Relaxed structures from a DFT study of SiF3 adsorbed on Si-terminated Mo3Si(110)

They can include metastable forms and reference structures, such as a clean host or a free molecule. Learned potentials proposed many of the starting structures, and made any amorphous part.

A slab (F3Mo48Si25), relaxed in rev-vdW-DF2 with the first 32 atoms held:
76
Lattice="11.9807 0 0 -3.9936 11.2955 0 0 0 22.5" pbc="T T F"
Si 5.99 0 6
Si 9.984 1.412 6
Si 1.997 2.824 6
Si 5.99 4.236 6
Si -1.997 5.648 6
Si 1.997 7.06 6
Si 5.99 8.472 6
Si -1.997 9.884 6
Mo 0.499 0.706 6.865
Mo 3.494 0.706 6.865
Mo -0.499 3.53 6.865
Mo 8.486 3.53 6.865
Mo 4.493 6.354 6.865
Mo 7.488 6.354 6.865
Mo 0.499 9.178 6.865
Mo 3.494 9.178 6.865
Mo 7.987 0.706 7.729
Mo 5.99 2.118 7.729
Mo 3.994 3.53 7.729
Mo 1.997 4.942 7.729
Mo 0 6.354 7.729
Mo -1.997 7.766 7.729
Mo 7.987 9.178 7.729
Mo 5.99 10.589 7.729
Mo 1.498 2.118 8.594
Mo 10.483 2.118 8.594
Mo 6.489 4.942 8.594
Mo 9.485 4.942 8.594
Mo 2.496 7.766 8.594
Mo 5.491 7.766 8.594
Mo -1.498 10.589 8.594
Mo 1.498 10.589 8.594
Si 0.007 0.011 9.445
Si 3.983 1.403 9.432
Si 8.003 2.838 9.443
Si -0.018 4.226 9.445
Si 4 5.655 9.429
Si 7.976 7.051 9.441
Si 0.006 8.482 9.435
Si 3.995 9.87 9.44
Mo 9.448 0.612 10.323
Mo 6.557 0.792 10.311
Mo 5.432 3.442 10.317
Mo 2.551 3.613 10.317
Mo 1.43 6.266 10.315
Mo -1.47 6.451 10.321
Mo -2.57 9.104 10.297
Mo 6.572 9.257 10.325
Mo 3.981 7.751 11.142
Mo 0.014 10.602 11.142
Mo 1.993 0.707 11.165
Mo -0.002 2.119 11.175
Mo 9.985 3.538 11.171
Mo 7.987 4.944 11.176
Mo 5.99 6.343 11.153
Mo 2.001 9.178 11.154
Mo 4.447 2.051 12.099
Mo 7.529 2.171 12.114
Mo 0.439 4.885 12.113
Mo 3.536 5.002 12.104
Mo -0.436 7.838 12.08
Mo 4.45 10.506 12.101
Mo 7.561 10.668 12.188
Mo 8.384 7.702 12.258
Si -1.989 9.805 12.622
Si 6.041 0.061 12.682
Si 9.927 1.346 12.696
Si 2.039 2.892 12.689
Si 5.945 4.17 12.689
Si -1.966 5.744 12.72
Si 1.954 6.992 12.684
Si 5.98 8.503 12.657
Si 8.177 8.544 14.617
F 7.707 10.179 14.587
F 7.056 7.933 15.604
F -2.515 8.647 15.582

A slab (F3Mo48Si25), relaxed in rev-vdW-DF2 with the first 32 atoms held:
76
Lattice="11.9807 0 0 -3.9936 11.2955 0 0 0 22.5" pbc="T T F"
Si 5.99 0 6
Si 9.984 1.412 6
Si 1.997 2.824 6
Si 5.99 4.236 6
Si -1.997 5.648 6
Si 1.997 7.06 6
Si 5.99 8.472 6
Si -1.997 9.884 6
Mo 0.499 0.706 6.865
Mo 3.494 0.706 6.865
Mo -0.499 3.53 6.865
Mo 8.486 3.53 6.865
Mo 4.493 6.354 6.865
Mo 7.488 6.354 6.865
Mo 0.499 9.178 6.865
Mo 3.494 9.178 6.865
Mo 7.987 0.706 7.729
Mo 5.99 2.118 7.729
Mo 3.994 3.53 7.729
Mo 1.997 4.942 7.729
Mo 0 6.354 7.729
Mo -1.997 7.766 7.729
Mo 7.987 9.178 7.729
Mo 5.99 10.589 7.729
Mo 1.498 2.118 8.594
Mo 10.483 2.118 8.594
Mo 6.489 4.942 8.594
Mo 9.485 4.942 8.594
Mo 2.496 7.766 8.594
Mo 5.491 7.766 8.594
Mo -1.498 10.589 8.594
Mo 1.498 10.589 8.594
Si 0.013 0.008 9.443
Si 3.984 1.4 9.436
Si 7.998 2.839 9.438
Si -0.01 4.222 9.439
Si 3.997 5.662 9.443
Si 7.977 7.046 9.439
Si 0.002 8.474 9.441
Si 3.986 9.871 9.436
Mo 9.427 0.62 10.317
Mo 6.553 0.795 10.318
Mo 5.43 3.446 10.317
Mo 2.555 3.618 10.318
Mo 1.422 6.288 10.315
Mo -1.443 6.431 10.302
Mo -2.533 9.084 10.316
Mo 6.553 9.262 10.318
Mo 1.999 0.703 11.163
Mo -0.003 2.11 11.162
Mo 9.979 3.529 11.165
Mo 7.988 4.937 11.165
Mo 5.984 6.349 11.162
Mo 3.99 7.767 11.163
Mo 1.998 9.184 11.158
Mo 0.006 10.593 11.158
Mo 4.45 2.058 12.108
Mo 7.533 2.182 12.107
Mo 0.443 4.863 12.078
Mo 3.526 5.009 12.116
Mo 8.43 7.687 12.078
Mo 4.451 10.529 12.108
Mo 7.54 10.642 12.116
Mo -0.399 7.907 12.223
Si 6.035 0.062 12.691
Si 9.942 1.343 12.688
Si 2.039 2.886 12.687
Si 5.939 4.173 12.688
Si -1.927 5.746 12.677
Si 1.941 6.996 12.698
Si 6.035 8.532 12.687
Si -2.038 9.81 12.698
Si -0.358 7.961 14.761
F 0.516 9.196 15.332
F 0.27 6.669 15.508
F -1.785 8.122 15.509

A slab (F3Mo48Si25), relaxed in rev-vdW-DF2 with the first 32 atoms held:
76
Lattice="11.9807 0 0 -3.9936 11.2955 0 0 0 22.5" pbc="T T F"
Si 5.99 0 6
Si 9.984 1.412 6
Si 1.997 2.824 6
Si 5.99 4.236 6
Si -1.997 5.648 6
Si 1.997 7.06 6
Si 5.99 8.472 6
Si -1.997 9.884 6
Mo 0.499 0.706 6.865
Mo 3.494 0.706 6.865
Mo -0.499 3.53 6.865
Mo 8.486 3.53 6.865
Mo 4.493 6.354 6.865
Mo 7.488 6.354 6.865
Mo 0.499 9.178 6.865
Mo 3.494 9.178 6.865
Mo 7.987 0.706 7.729
Mo 5.99 2.118 7.729
Mo 3.994 3.53 7.729
Mo 1.997 4.942 7.729
Mo 0 6.354 7.729
Mo -1.997 7.766 7.729
Mo 7.987 9.178 7.729
Mo 5.99 10.589 7.729
Mo 1.498 2.118 8.594
Mo 10.483 2.118 8.594
Mo 6.489 4.942 8.594
Mo 9.485 4.942 8.594
Mo 2.496 7.766 8.594
Mo 5.491 7.766 8.594
Mo -1.498 10.589 8.594
Mo 1.498 10.589 8.594
Si 0.01 0.014 9.439
Si 3.983 1.397 9.438
Si 7.997 2.836 9.436
Si -0.013 4.228 9.443
Si 4.002 5.661 9.436
Si 7.986 7.057 9.442
Si 0.01 8.486 9.439
Si 3.99 9.869 9.443
Mo 9.426 0.619 10.318
Mo 6.551 0.79 10.316
Mo 5.428 3.441 10.318
Mo 2.554 3.616 10.317
Mo 1.435 6.27 10.318
Mo -1.46 6.447 10.315
Mo -2.55 9.101 10.303
Mo 6.566 9.244 10.315
Mo 2.002 0.707 11.165
Mo 0.003 2.126 11.162
Mo 9.982 3.533 11.163
Mo 7.982 4.938 11.158
Mo 5.989 6.348 11.158
Mo 3.998 7.765 11.164
Mo 2.003 9.183 11.162
Mo 0 10.595 11.165
Mo 4.448 2.054 12.107
Mo 7.531 2.178 12.108
Mo 0.447 4.89 12.116
Mo 3.537 5.003 12.108
Mo -0.443 7.846 12.078
Mo 4.461 10.523 12.116
Mo 7.545 10.669 12.078
Mo 8.387 7.625 12.223
Si 6.042 0.063 12.688
Si 9.942 1.35 12.687
Si 2.039 2.893 12.688
Si 5.947 4.174 12.691
Si -1.955 5.721 12.698
Si 1.952 7 12.687
Si 6.046 8.536 12.698
Si -2.066 9.786 12.678
Si 8.348 7.566 14.76
F 7.474 6.329 15.329
F -2.206 7.404 15.508
F 7.722 8.857 15.509

A slab (F3Mo48Si25), relaxed in rev-vdW-DF2 with the first 32 atoms held:
76
Lattice="11.9807 0 0 -3.9936 11.2955 0 0 0 22.5" pbc="T T F"
Si 5.99 0 6
Si 9.984 1.412 6
Si 1.997 2.824 6
Si 5.99 4.236 6
Si -1.997 5.648 6
Si 1.997 7.06 6
Si 5.99 8.472 6
Si -1.997 9.884 6
Mo 0.499 0.706 6.865
Mo 3.494 0.706 6.865
Mo -0.499 3.53 6.865
Mo 8.486 3.53 6.865
Mo 4.493 6.354 6.865
Mo 7.488 6.354 6.865
Mo 0.499 9.178 6.865
Mo 3.494 9.178 6.865
Mo 7.987 0.706 7.729
Mo 5.99 2.118 7.729
Mo 3.994 3.53 7.729
Mo 1.997 4.942 7.729
Mo 0 6.354 7.729
Mo -1.997 7.766 7.729
Mo 7.987 9.178 7.729
Mo 5.99 10.589 7.729
Mo 1.498 2.118 8.594
Mo 10.483 2.118 8.594
Mo 6.489 4.942 8.594
Mo 9.485 4.942 8.594
Mo 2.496 7.766 8.594
Mo 5.491 7.766 8.594
Mo -1.498 10.589 8.594
Mo 1.498 10.589 8.594
Si 0.008 0.013 9.436
Si 3.992 1.409 9.442
Si 7.997 2.838 9.439
Si -0.003 4.221 9.443
Si 4.003 5.662 9.439
Si 7.976 7.045 9.438
Si 0.01 8.484 9.436
Si 3.981 9.876 9.443
Mo 9.422 0.622 10.318
Mo 6.527 0.8 10.315
Mo 5.437 3.453 10.302
Mo 2.572 3.596 10.315
Mo 1.439 6.266 10.318
Mo -1.436 6.437 10.317
Mo -2.559 9.089 10.318
Mo 6.548 9.264 10.317
Mo 1.995 0.7 11.158
Mo 0.004 2.117 11.163
Mo 9.991 3.535 11.162
Mo 7.987 4.947 11.165
Mo 5.995 6.355 11.165
Mo 3.996 7.774 11.162
Mo 1.995 9.181 11.163
Mo -0.006 10.586 11.159
Mo 7.544 2.198 12.078
Mo 0.467 4.875 12.116
Mo 3.551 5.022 12.078
Mo 8.441 7.702 12.107
Mo -0.456 7.825 12.108
Mo 4.441 10.537 12.116
Mo 7.53 10.65 12.108
Mo 4.393 1.977 12.223
Si 6.032 0.074 12.698
Si 9.94 1.351 12.687
Si 2.052 2.888 12.698
Si 5.921 4.138 12.678
Si -1.945 5.71 12.688
Si 1.955 6.998 12.687
Si 6.032 8.541 12.688
Si -2.041 9.821 12.691
Si 4.353 1.923 14.761
F 3.467 0.696 15.331
F 5.778 1.748 15.51
F 3.737 3.221 15.507

A slab (F3Mo48Si25), relaxed in rev-vdW-DF2 with the first 32 atoms held:
76
Lattice="11.9807 0 0 -3.9936 11.2955 0 0 0 22.5" pbc="T T F"
Si 5.99 0 6
Si 9.984 1.412 6
Si 1.997 2.824 6
Si 5.99 4.236 6
Si -1.997 5.648 6
Si 1.997 7.06 6
Si 5.99 8.472 6
Si -1.997 9.884 6
Mo 0.499 0.706 6.865
Mo 3.494 0.706 6.865
Mo -0.499 3.53 6.865
Mo 8.486 3.53 6.865
Mo 4.493 6.354 6.865
Mo 7.488 6.354 6.865
Mo 0.499 9.178 6.865
Mo 3.494 9.178 6.865
Mo 7.987 0.706 7.729
Mo 5.99 2.118 7.729
Mo 3.994 3.53 7.729
Mo 1.997 4.942 7.729
Mo 0 6.354 7.729
Mo -1.997 7.766 7.729
Mo 7.987 9.178 7.729
Mo 5.99 10.589 7.729
Mo 1.498 2.118 8.594
Mo 10.483 2.118 8.594
Mo 6.489 4.942 8.594
Mo 9.485 4.942 8.594
Mo 2.496 7.766 8.594
Mo 5.491 7.766 8.594
Mo -1.498 10.589 8.594
Mo 1.498 10.589 8.594
Si 0.01 0.012 9.436
Si 3.991 1.409 9.448
Si 7.998 2.837 9.44
Si -0.014 4.224 9.439
Si 3.999 5.661 9.441
Si 7.982 7.05 9.431
Si 0.007 8.484 9.436
Si 3.987 9.866 9.437
Mo 9.43 0.615 10.316
Mo 6.556 0.78 10.307
Mo 5.438 3.465 10.348
Mo 2.54 3.621 10.312
Mo 1.432 6.271 10.317
Mo -1.442 6.439 10.319
Mo -2.557 9.093 10.322
Mo 6.552 9.261 10.317
Mo 6.004 6.367 11.137
Mo 1.991 0.703 11.162
Mo 0 2.116 11.162
Mo 9.982 3.528 11.162
Mo 7.995 4.957 11.151
Mo 3.995 7.763 11.161
Mo 1.995 9.177 11.161
Mo -0.001 10.582 11.161
Mo 4.424 2.02 12.047
Mo 7.533 2.169 12.086
Mo 0.452 4.873 12.108
Mo 3.533 5.014 12.085
Mo 8.437 7.7 12.113
Mo -0.458 7.827 12.11
Mo 4.447 10.527 12.105
Mo 7.529 10.648 12.109
Si 6.033 0.067 12.687
Si 9.936 1.347 12.687
Si 2.049 2.89 12.693
Si -1.949 5.709 12.689
Si 1.946 6.996 12.682
Si 6.03 8.531 12.686
Si -2.046 9.816 12.691
Si 6.017 4.195 12.769
Si 5.635 4.939 14.926
F 4.114 5.485 15
F 6.553 6.158 15.408
F 5.744 3.821 16.06
